Relaxed structures from a DFT study of these cases:
- the etch step (*Ge)(*Si)(*SiH)SiH + H(g) → (*Ge)(*SiH)SiH2 + *Si• (H• breaking the Si-Si back bond; Ge in place of one of the site's Si neighbours) on Si(100)-(2×1), with one H on each dimer atom
- the etch step H(g) → H (on the site's own Si), with the surface's Ge-Si parted (the first reaction of H• near the Si-Si back bond of (*Ge)(*Si)(*SiH)SiH; Ge in place of one of the site's Si neighbours) on Si(100)-(2×1), with one H on each dimer atom

They can include metastable forms and reference structures, such as a clean host or a free molecule. Learned potentials proposed many of the starting structures, and made any amorphous part.

A slab (GeH25Si55, net moment 1 μB), relaxed in r2SCAN+rVV10 with the first 32 atoms held:
81
Lattice="10.8715 0 0 0 10.8715 0 0 0 25" pbc="T T F"
H 0.806 0.806 6.005
H 6.239 0.804 6
H 1.912 1.912 6.005
H 7.35 1.914 6
H 3.524 3.524 6.005
H 8.957 3.522 6
H 4.63 4.63 6.005
H 10.068 4.632 6
H 0.804 6.239 6
H 6.242 6.242 6.005
H 7.348 7.348 6.005
H 1.914 7.35 6
H 3.522 8.957 6
H 8.959 8.959 6.005
H 4.632 10.068 6
H 10.066 10.066 6.005
Si 0 0 6.928
Si 5.436 0 6.928
Si 2.718 2.718 6.928
Si 8.154 2.718 6.928
Si 0 5.436 6.928
Si 5.436 5.436 6.928
Si 2.718 8.154 6.928
Si 8.154 8.154 6.928
Si 4.077 1.359 8.287
Si 9.513 1.359 8.287
Si 1.359 4.077 8.287
Si 6.795 4.077 8.287
Si 4.077 6.795 8.287
Si 9.513 6.795 8.287
Si 1.359 9.513 8.287
Si 6.795 9.513 8.287
Si 8.128 0.024 9.643
Si 5.458 2.692 9.64
Si 2.692 5.457 9.644
Si 0.02 8.129 9.639
Si 5.415 8.169 9.642
Si 2.733 10.866 9.637
Si 10.852 2.742 9.652
Si 8.188 5.407 9.65
Si 1.363 1.37 10.939
Si 4.066 4.062 10.912
Si 6.789 6.777 10.921
Si 9.505 9.505 10.911
Si 6.793 1.361 11.084
Si 9.532 4.08 11.108
Si 1.354 6.796 11.08
Si 4.076 9.526 11.052
Si 5.413 5.411 12.233
Si 8.146 8.143 12.23
Si 10.859 10.867 12.225
Si 2.741 2.715 12.265
Si 2.702 8.189 12.442
Si 8.145 2.725 12.489
Si 0.015 5.459 12.521
Si 5.437 10.853 12.47
Si 4.188 6.814 13.615
Si 9.563 1.263 13.711
Si 4.009 1.391 13.728
Si 6.695 4.149 13.736
Si 9.418 6.872 13.738
Si 6.867 9.428 13.719
Si 1.264 9.582 13.716
Ge 1.474 4.015 13.828
Si 2.199 0.48 14.945
Si 5.922 7.651 14.937
Si 10.35 8.661 14.948
Si 8.645 10.359 14.942
Si 0.465 2.15 14.95
Si 5.035 3.073 15.012
Si 7.619 5.945 14.95
Si 3.119 4.368 15.579
H 3.349 5.723 16.148
H 2.579 0.088 16.335
H 0.079 2.502 16.348
H 5.601 2.523 16.281
H 7.992 5.572 16.347
H 5.512 8.033 16.321
H 10.737 8.287 16.341
H 8.265 10.747 16.332
H 2.532 3.572 16.706
